Relaxed structures: I4/mmm Hf3Te2(001) on Cmcm Fe3Al2Si4(010)

8 cells of Hf3Te2(001) on 3 of Fe3Al2Si4(010), with [110] along [001]; the film is strained by +4.3% and −4.3% in the plane and +0.5% along its normal. The learned potential PET-MAD placed the film on the substrate, for up to three pairs of terminations. DFT then relaxed up to 6 Å on each side of the interface, with the rest of the substrate held and the rest of the film rigid, and the same atoms of each slab alone.

The interface (24 Al, 36 Fe, 48 Hf, 48 Si and 32 Te atoms), relaxed in r2SCAN+rVV10:
188
Lattice="0 9.9613 0 -10.862 0 0 0 0 43.2" pbc="T T F"
Si -7.242 7.465 7.352
Si -3.621 7.465 7.352
Si 0 7.465 7.352
Al -9.053 1.132 7.5
Al -5.433 1.132 7.5
Al -1.812 1.132 7.5
Al -9.057 3.851 7.499
Al -5.436 3.851 7.499
Al -1.815 3.851 7.499
Fe -7.241 2.492 8.538
Fe -3.62 2.492 8.538
Fe 0.001 2.492 8.538
Fe -9.056 6.24 8.575
Fe -5.436 6.24 8.575
Fe -1.815 6.24 8.575
Fe -9.055 8.706 8.57
Fe -5.434 8.706 8.57
Fe -1.813 8.706 8.57
Si -7.242 0.136 8.867
Si -3.622 0.136 8.867
Si -0.001 0.136 8.867
Si -7.244 4.848 8.868
Si -3.623 4.848 8.868
Si -0.002 4.848 8.868
Si -7.242 7.475 9.671
Si -3.621 7.475 9.671
Si -0.001 7.475 9.671
Si -9.052 2.491 9.898
Si -5.431 2.491 9.898
Si -1.81 2.491 9.898
Si -9.053 5.119 10.587
Si -5.432 5.119 10.587
Si -1.811 5.119 10.587
Si -9.053 9.823 10.586
Si -5.432 9.823 10.586
Si -1.811 9.823 10.586
Fe -7.242 1.246 10.956
Fe -3.622 1.246 10.956
Fe -0.001 1.246 10.956
Fe -7.242 3.737 10.957
Fe -3.621 3.737 10.957
Fe -0.001 3.737 10.957
Fe -9.051 7.473 11.001
Fe -5.431 7.473 11.001
Fe -1.81 7.473 11.001
Al -7.242 6.062 12.078
Al -3.621 6.062 12.078
Al 0 6.062 12.078
Al -7.242 8.885 12.079
Al -3.622 8.885 12.079
Al -0.001 8.885 12.079
Si -9.053 2.492 12.224
Si -5.432 2.492 12.224
Si -1.812 2.492 12.224
Si -9.051 7.476 13.318
Si -5.431 7.471 13.318
Si -1.812 7.477 13.318
Al -7.252 1.082 13.473
Al -3.611 1.082 13.472
Al -0.001 1.079 13.483
Al -7.245 3.9 13.478
Al -3.618 3.9 13.478
Al -0.001 3.905 13.479
Fe -9.1 2.5 14.541
Fe -5.431 2.492 14.516
Fe -1.763 2.5 14.541
Fe -7.235 6.232 14.6
Fe -3.627 6.231 14.6
Fe 0 6.251 14.588
Fe -7.243 8.723 14.604
Fe -3.62 8.723 14.604
Fe 0 8.729 14.611
Si -9.052 0.164 15.017
Si -5.431 0.169 15.006
Si -1.81 0.165 15.017
Si -9.049 4.845 14.985
Si -5.431 4.818 15.01
Si -1.813 4.845 14.985
Si -9.048 7.482 15.681
Si -5.431 7.482 15.675
Si -1.813 7.481 15.681
Si -7.253 2.453 15.815
Si -3.61 2.452 15.816
Si 0 2.436 16.043
Si -7.243 5.131 16.738
Si -3.619 5.13 16.737
Si 0.001 5.155 16.672
Si -7.236 9.813 16.739
Si -3.626 9.812 16.738
Si 0 9.839 16.743
Fe -9.015 1.273 17.009
Fe -5.43 1.275 17.014
Fe -1.849 1.273 17.009
Fe -9.059 3.737 16.975
Fe -5.431 3.69 17.02
Fe -1.801 3.737 16.976
Fe -7.238 7.466 17.013
Fe -3.624 7.466 17.012
Fe 0 7.485 17.018
Si -7.303 2.669 18.144
Si -3.558 2.677 18.144
Al -5.43 6.13 18.122
Al -9.086 6.074 18.16
Al -1.776 6.073 18.16
Al -5.43 8.843 18.166
Al -9.056 8.855 18.156
Al -1.807 8.854 18.155
Si -10.859 3.024 18.408
Te -5.42 0.549 20.732
Te -10.85 5.606 20.693
Te -10.851 0.456 20.751
Te -8.108 3.036 20.774
Te -2.732 3.035 20.774
Te -5.419 5.517 20.776
Te -8.116 8.023 20.807
Te -2.725 8.023 20.806
Hf -10.851 3.023 21.874
Hf -8.126 0.554 22.141
Hf -2.715 0.554 22.141
Hf -8.125 5.524 22.112
Hf -2.714 5.524 22.111
Hf -5.42 8.029 22.142
Hf -5.42 3.023 22.161
Hf -10.851 8.014 22.21
Hf -5.421 0.541 23.818
Hf -10.851 0.581 23.814
Hf -8.129 3.041 23.818
Hf -2.707 3.041 23.818
Hf -10.85 5.477 23.787
Hf -5.42 5.538 23.822
Hf -8.135 8.016 23.832
Hf -2.706 8.016 23.832
Hf -8.135 0.547 25.525
Hf -2.704 0.547 25.525
Hf -10.851 3.037 25.525
Hf -5.42 3.037 25.525
Hf -8.135 5.528 25.525
Hf -2.704 5.528 25.525
Hf -10.851 8.018 25.525
Hf -5.42 8.018 25.525
Te -10.854 0.546 26.863
Te -5.423 0.546 26.863
Te -8.139 3.036 26.863
Te -2.708 3.036 26.863
Te -10.854 5.527 26.863
Te -5.423 5.527 26.863
Te -8.139 8.017 26.863
Te -2.708 8.017 26.863
Te -8.136 0.546 29.966
Te -2.705 0.546 29.966
Te -10.852 3.036 29.966
Te -5.421 3.036 29.966
Te -8.136 5.527 29.966
Te -2.705 5.527 29.966
Te -10.852 8.017 29.966
Te -5.421 8.017 29.966
Hf -10.847 0.547 31.304
Hf -5.416 0.547 31.304
Hf -8.131 3.037 31.304
Hf -2.7 3.037 31.304
Hf -10.847 5.527 31.304
Hf -5.416 5.527 31.304
Hf -8.131 8.018 31.304
Hf -2.7 8.018 31.304
Hf -8.131 0.545 32.997
Hf -2.7 0.545 32.997
Hf -10.846 3.035 32.997
Hf -5.415 3.035 32.997
Hf -8.131 5.525 32.997
Hf -2.7 5.525 32.997
Hf -10.846 8.016 32.997
Hf -5.415 8.016 32.997
Hf -10.848 0.546 34.673
Hf -5.417 0.546 34.673
Hf -8.133 3.036 34.673
Hf -2.702 3.036 34.673
Hf -10.848 5.526 34.673
Hf -5.417 5.526 34.673
Hf -8.133 8.017 34.673
Hf -2.702 8.017 34.673
Te -8.131 0.546 36.017
Te -2.7 0.546 36.017
Te -10.847 3.036 36.017
Te -5.416 3.036 36.017
Te -8.131 5.526 36.017
Te -2.7 5.526 36.017
Te -10.847 8.017 36.017
Te -5.416 8.017 36.017

The strained slab of I4/mmm Hf3Te2(001) alone (48 Hf and 32 Te atoms), relaxed in r2SCAN+rVV10:
80
Lattice="0 9.9613 0 -10.862 0 0 0 0 28.8" pbc="T T F"
Te -10.846 0.566 6.729
Te -5.415 0.566 6.729
Te -8.13 3.056 6.729
Te -2.7 3.056 6.729
Te -10.846 5.546 6.729
Te -5.415 5.546 6.729
Te -8.13 8.037 6.729
Te -2.7 8.037 6.729
Hf -8.131 0.566 8.078
Hf -2.7 0.566 8.078
Hf -10.846 3.056 8.078
Hf -5.415 3.056 8.078
Hf -8.131 5.546 8.078
Hf -2.7 5.546 8.078
Hf -10.846 8.037 8.078
Hf -5.415 8.037 8.078
Hf -10.846 0.566 9.787
Hf -5.415 0.566 9.787
Hf -8.13 3.056 9.787
Hf -2.7 3.056 9.787
Hf -10.846 5.546 9.787
Hf -5.415 5.546 9.787
Hf -8.13 8.037 9.787
Hf -2.7 8.037 9.787
Hf -8.131 0.566 11.511
Hf -2.7 0.566 11.511
Hf -10.846 3.056 11.511
Hf -5.415 3.056 11.511
Hf -8.131 5.546 11.511
Hf -2.7 5.546 11.511
Hf -10.846 8.037 11.511
Hf -5.415 8.037 11.511
Te -10.85 0.565 12.849
Te -5.418 0.565 12.849
Te -8.134 3.055 12.849
Te -2.703 3.055 12.849
Te -10.85 5.545 12.849
Te -5.418 5.545 12.849
Te -8.134 8.036 12.849
Te -2.703 8.036 12.849
Te -8.132 0.565 15.952
Te -2.701 0.565 15.952
Te -10.847 3.055 15.952
Te -5.416 3.055 15.952
Te -8.132 5.545 15.952
Te -2.701 5.545 15.952
Te -10.847 8.036 15.952
Te -5.416 8.036 15.952
Hf -10.842 0.566 17.29
Hf -5.411 0.566 17.29
Hf -8.127 3.056 17.29
Hf -2.696 3.056 17.29
Hf -10.842 5.546 17.29
Hf -5.411 5.546 17.29
Hf -8.127 8.037 17.29
Hf -2.696 8.037 17.29
Hf -8.126 0.564 18.983
Hf -2.695 0.564 18.983
Hf -10.842 3.054 18.983
Hf -5.411 3.054 18.983
Hf -8.126 5.544 18.983
Hf -2.695 5.544 18.983
Hf -10.842 8.035 18.983
Hf -5.411 8.035 18.983
Hf -10.844 0.565 20.659
Hf -5.413 0.565 20.659
Hf -8.128 3.055 20.659
Hf -2.697 3.055 20.659
Hf -10.844 5.545 20.659
Hf -5.413 5.545 20.659
Hf -8.128 8.036 20.659
Hf -2.697 8.036 20.659
Te -8.127 0.565 22.003
Te -2.696 0.565 22.003
Te -10.842 3.055 22.003
Te -5.411 3.055 22.003
Te -8.127 5.545 22.003
Te -2.696 5.545 22.003
Te -10.842 8.036 22.003
Te -5.411 8.036 22.003

The interface (24 Al, 36 Fe, 48 Hf, 48 Si and 32 Te atoms), relaxed in r2SCAN+rVV10:
188
Lattice="0 9.9613 0 -10.862 0 0 0 0 43.2" pbc="T T F"
Si -7.241 2.487 7.013
Si -3.62 2.487 7.013
Si 0.001 2.487 7.013
Al -9.054 1.029 8.14
Al -5.433 1.029 8.14
Al -1.813 1.029 8.14
Al -9.055 3.948 8.143
Al -5.434 3.948 8.143
Al -1.814 3.948 8.143
Si -7.242 7.466 8.171
Si -3.621 7.466 8.171
Si 0 7.466 8.171
Fe -7.245 2.491 9.35
Fe -3.624 2.491 9.35
Fe -0.003 2.491 9.35
Fe -9.055 6.251 9.393
Fe -5.434 6.251 9.393
Fe -1.814 6.251 9.393
Fe -9.053 8.695 9.389
Fe -5.433 8.695 9.389
Fe -1.812 8.695 9.389
Si -7.242 0.145 9.691
Si -3.622 0.145 9.691
Si -0.001 0.145 9.691
Si -7.245 4.836 9.693
Si -3.624 4.836 9.693
Si -0.003 4.836 9.693
Si -7.242 7.475 10.485
Si -3.621 7.475 10.485
Si 0 7.475 10.485
Si -9.054 2.492 10.658
Si -5.433 2.492 10.658
Si -1.812 2.492 10.658
Si -9.052 5.109 11.396
Si -5.431 5.109 11.396
Si -1.811 5.109 11.396
Si -9.052 9.831 11.396
Si -5.431 9.831 11.396
Si -1.81 9.831 11.396
Fe -7.242 1.252 11.77
Fe -3.622 1.252 11.77
Fe -0.001 1.252 11.77
Fe -7.242 3.729 11.77
Fe -3.621 3.729 11.77
Fe -0.001 3.729 11.77
Fe -9.051 7.472 11.813
Fe -5.431 7.472 11.813
Fe -1.81 7.472 11.813
Al -7.241 6.074 12.873
Al -3.621 6.074 12.873
Al 0 6.074 12.873
Al -7.241 8.868 12.873
Al -3.621 8.868 12.873
Al 0 8.868 12.873
Si -9.052 2.49 13.014
Si -5.431 2.49 13.014
Si -1.81 2.49 13.014
Si -9.053 7.468 14.092
Si -5.43 7.468 14.092
Si -1.81 7.48 14.095
Al -10.85 1.105 14.293
Al -7.241 1.108 14.294
Al -3.633 1.105 14.293
Al -7.241 3.882 14.3
Al -3.615 3.877 14.296
Al -0.005 3.876 14.296
Fe -9.042 2.489 15.413
Fe -5.44 2.489 15.414
Fe -1.81 2.499 15.404
Fe -7.241 6.217 15.364
Fe -3.612 6.218 15.373
Fe -0.009 6.218 15.374
Fe -10.854 8.73 15.357
Fe -7.24 8.732 15.387
Fe -3.628 8.73 15.358
Si -1.81 0.141 15.751
Si -9.036 0.159 15.792
Si -5.445 0.16 15.793
Si -9.068 4.841 15.777
Si -5.414 4.841 15.777
Si -1.81 4.817 15.801
Si -1.81 7.437 16.424
Si -9.049 7.486 16.416
Si -5.433 7.487 16.416
Si -3.613 2.504 17.024
Si -0.008 2.504 17.025
Si -7.24 2.478 17.1
Si -7.241 5.096 17.44
Si -10.857 9.825 17.437
Si -3.625 9.823 17.439
Si -3.584 5.152 17.506
Si -0.036 5.152 17.508
Si -7.239 9.812 17.529
Fe -1.81 1.214 17.724
Fe -10.855 7.49 17.711
Fe -7.241 7.455 17.729
Fe -3.626 7.49 17.71
Fe -9.079 1.228 17.805
Fe -5.401 1.228 17.811
Fe -1.811 3.74 17.839
Fe -9.064 3.769 17.751
Fe -5.417 3.769 17.751
Al -1.808 8.811 18.718
Al -9.024 6.135 18.776
Al -5.458 6.136 18.772
Al -9.092 8.819 18.896
Al -5.387 8.817 18.903
Al -1.812 6.165 19.047
Te -1.828 3.649 20.766
Te -9.918 1.215 20.903
Te -4.606 1.22 20.888
Te -7.262 3.768 21.054
Te -7.262 8.673 21.205
Te -9.991 6.234 21.253
Te -4.528 6.234 21.256
Te -1.832 8.695 21.305
Hf -1.828 6.099 22.346
Hf -7.259 1.258 22.438
Hf -1.83 1.289 22.445
Hf -9.998 3.671 22.412
Hf -4.524 3.67 22.412
Hf -9.971 8.763 22.491
Hf -4.552 8.767 22.482
Hf -7.26 6.179 22.577
Hf -9.978 1.248 24.15
Hf -4.541 1.247 24.148
Hf -1.832 3.72 24.137
Hf -7.262 3.695 24.168
Hf -9.992 6.185 24.196
Hf -4.528 6.187 24.196
Hf -7.261 8.735 24.185
Hf -1.831 8.694 24.208
Hf -7.26 1.228 25.883
Hf -1.829 1.228 25.883
Hf -9.976 3.718 25.883
Hf -4.545 3.718 25.883
Hf -7.26 6.208 25.883
Hf -1.829 6.208 25.883
Hf -9.976 8.698 25.883
Hf -4.545 8.698 25.883
Te -9.979 1.226 27.221
Te -4.548 1.226 27.221
Te -7.264 3.717 27.221
Te -1.833 3.717 27.221
Te -9.979 6.207 27.221
Te -4.548 6.207 27.221
Te -7.264 8.697 27.221
Te -1.833 8.697 27.221
Te -7.262 1.226 30.324
Te -1.831 1.226 30.324
Te -9.977 3.717 30.324
Te -4.546 3.717 30.324
Te -7.262 6.207 30.324
Te -1.831 6.207 30.324
Te -9.977 8.697 30.324
Te -4.546 8.697 30.324
Hf -9.972 1.227 31.662
Hf -4.541 1.227 31.662
Hf -7.257 3.718 31.662
Hf -1.826 3.718 31.662
Hf -9.972 6.208 31.662
Hf -4.541 6.208 31.662
Hf -7.257 8.698 31.662
Hf -1.826 8.698 31.662
Hf -7.256 1.225 33.355
Hf -1.825 1.225 33.355
Hf -9.972 3.716 33.355
Hf -4.541 3.716 33.355
Hf -7.256 6.206 33.355
Hf -1.825 6.206 33.355
Hf -9.972 8.696 33.355
Hf -4.541 8.696 33.355
Hf -9.974 1.226 35.031
Hf -4.543 1.226 35.031
Hf -7.258 3.716 35.031
Hf -1.827 3.716 35.031
Hf -9.974 6.207 35.031
Hf -4.543 6.207 35.031
Hf -7.258 8.697 35.031
Hf -1.827 8.697 35.031
Te -7.257 1.226 36.375
Te -1.825 1.226 36.375
Te -9.972 3.717 36.375
Te -4.541 3.717 36.375
Te -7.257 6.207 36.375
Te -1.825 6.207 36.375
Te -9.972 8.697 36.375
Te -4.541 8.697 36.375

The interface (24 Al, 36 Fe, 48 Hf, 48 Si and 32 Te atoms), relaxed in r2SCAN+rVV10:
188
Lattice="0 9.9613 0 -10.862 0 0 0 0 43.2" pbc="T T F"
Al -9.055 1.146 6.97
Al -5.435 1.146 6.97
Al -1.814 1.146 6.97
Al -9.059 3.837 6.971
Al -5.438 3.837 6.971
Al -1.817 3.837 6.971
Fe -7.242 2.492 8.005
Fe -3.622 2.492 8.005
Fe -0.001 2.492 8.005
Fe -9.055 6.177 8.024
Fe -5.434 6.177 8.024
Fe -1.813 6.177 8.024
Fe -9.053 8.769 8.018
Fe -5.433 8.769 8.018
Fe -1.812 8.769 8.018
Si -7.242 0.133 8.315
Si -3.622 0.133 8.315
Si -0.001 0.133 8.315
Si -7.244 4.85 8.316
Si -3.624 4.85 8.316
Si -0.003 4.85 8.316
Si -7.242 7.472 8.789
Si -3.621 7.472 8.789
Si -0.001 7.472 8.789
Si -9.052 2.491 9.351
Si -5.432 2.491 9.351
Si -1.811 2.491 9.351
Si -9.052 5.134 10.017
Si -5.432 5.134 10.017
Si -1.811 5.134 10.017
Si -9.053 9.807 10.014
Si -5.432 9.807 10.014
Si -1.811 9.807 10.014
Fe -7.243 1.243 10.403
Fe -3.623 1.243 10.403
Fe -0.002 1.243 10.403
Fe -7.242 3.739 10.405
Fe -3.622 3.739 10.405
Fe -0.001 3.739 10.405
Fe -9.052 7.474 10.421
Fe -5.431 7.474 10.421
Fe -1.811 7.474 10.421
Al -7.242 6.086 11.483
Al -3.621 6.086 11.483
Al 0 6.086 11.483
Al -7.242 8.861 11.483
Al -3.621 8.861 11.483
Al -0.001 8.861 11.483
Si -9.054 2.491 11.666
Si -5.433 2.491 11.666
Si -1.812 2.491 11.666
Si -9.052 7.471 12.736
Si -5.431 7.471 12.736
Si -1.81 7.471 12.736
Al -7.243 1.083 12.886
Al -3.616 1.07 12.903
Al -0.005 1.069 12.905
Al -7.241 3.911 12.907
Al -3.616 3.911 12.892
Al -0.007 3.91 12.891
Fe -9.077 2.488 13.985
Fe -5.405 2.49 13.986
Fe -1.812 2.485 13.986
Fe -7.242 6.204 14.019
Fe -3.612 6.238 14.016
Fe -0.008 6.237 14.015
Fe -10.851 8.725 14.023
Fe -7.239 8.688 13.997
Fe -3.633 8.728 14.023
Si -1.812 0.144 14.428
Si -9.037 0.16 14.409
Si -5.444 0.164 14.406
Si -9.067 4.824 14.419
Si -5.416 4.828 14.42
Si -1.81 4.819 14.417
Si -9.05 7.462 15.108
Si -5.433 7.466 15.108
Si -1.808 7.48 15.114
Si -7.241 2.488 15.294
Si -3.609 2.535 15.377
Si -0.012 2.535 15.372
Si -7.246 5.094 16.107
Si -3.586 5.161 16.111
Si -0.029 5.158 16.11
Si -7.233 9.72 16.073
Si -10.812 9.832 16.108
Si -3.678 9.837 16.106
Fe -1.808 1.256 16.447
Fe -9.104 3.729 16.443
Fe -5.383 3.731 16.44
Fe -1.809 3.76 16.446
Fe -7.243 7.425 16.386
Fe -10.854 7.492 16.393
Fe -3.624 7.498 16.39
Fe -8.927 1.238 16.453
Fe -5.549 1.241 16.453
Si -7.241 2.925 17.645
Al -9.079 6.029 17.64
Al -5.41 6.008 17.63
Al -1.829 8.937 17.589
Si -10.788 1.983 17.685
Si -3.686 1.991 17.695
Al -1.805 6.036 17.748
Al -8.988 8.909 17.69
Al -5.473 8.897 17.721
Si -10.861 7.646 18.747
Si -7.245 7.295 18.791
Si -3.621 7.526 18.762
Te -10.262 1.48 21.295
Te -4.828 1.469 21.299
Te -7.543 3.968 21.292
Te -2.119 3.986 21.302
Te -10.263 6.434 21.375
Te -4.825 6.451 21.395
Te -2.124 8.945 21.362
Te -7.552 8.987 21.364
Hf -2.111 1.486 22.649
Hf -7.548 6.469 22.633
Hf -7.549 1.499 22.682
Hf -10.263 3.954 22.676
Hf -4.832 3.956 22.662
Hf -2.105 6.468 22.692
Hf -10.266 8.943 22.654
Hf -4.84 8.943 22.678
Hf -10.263 1.466 24.389
Hf -4.824 1.477 24.389
Hf -7.551 3.985 24.388
Hf -2.117 3.963 24.391
Hf -4.838 6.449 24.414
Hf -10.239 6.455 24.41
Hf -7.571 8.952 24.404
Hf -2.114 8.963 24.404
Hf -7.547 1.478 26.117
Hf -2.116 1.478 26.117
Hf -10.263 3.969 26.117
Hf -4.832 3.969 26.117
Hf -7.547 6.459 26.117
Hf -2.116 6.459 26.117
Hf -10.263 8.949 26.117
Hf -4.832 8.949 26.117
Te -10.266 1.477 27.455
Te -4.835 1.477 27.455
Te -7.551 3.968 27.455
Te -2.12 3.968 27.455
Te -10.266 6.458 27.455
Te -4.835 6.458 27.455
Te -7.551 8.948 27.455
Te -2.12 8.948 27.455
Te -7.549 1.477 30.558
Te -2.118 1.477 30.558
Te -10.264 3.968 30.558
Te -4.833 3.968 30.558
Te -7.549 6.458 30.558
Te -2.118 6.458 30.558
Te -10.264 8.948 30.558
Te -4.833 8.948 30.558
Hf -10.259 1.478 31.896
Hf -4.828 1.478 31.896
Hf -7.544 3.969 31.896
Hf -2.113 3.969 31.896
Hf -10.259 6.459 31.896
Hf -4.828 6.459 31.896
Hf -7.544 8.949 31.896
Hf -2.113 8.949 31.896
Hf -7.543 1.476 33.589
Hf -2.112 1.476 33.589
Hf -10.259 3.966 33.589
Hf -4.828 3.966 33.589
Hf -7.543 6.457 33.589
Hf -2.112 6.457 33.589
Hf -10.259 8.947 33.589
Hf -4.828 8.947 33.589
Hf -10.261 1.477 35.265
Hf -4.83 1.477 35.265
Hf -7.545 3.967 35.265
Hf -2.114 3.967 35.265
Hf -10.261 6.458 35.265
Hf -4.83 6.458 35.265
Hf -7.545 8.948 35.265
Hf -2.114 8.948 35.265
Te -7.544 1.477 36.609
Te -2.113 1.477 36.609
Te -10.259 3.967 36.609
Te -4.828 3.967 36.609
Te -7.544 6.458 36.609
Te -2.113 6.458 36.609
Te -10.259 8.948 36.609
Te -4.828 8.948 36.609
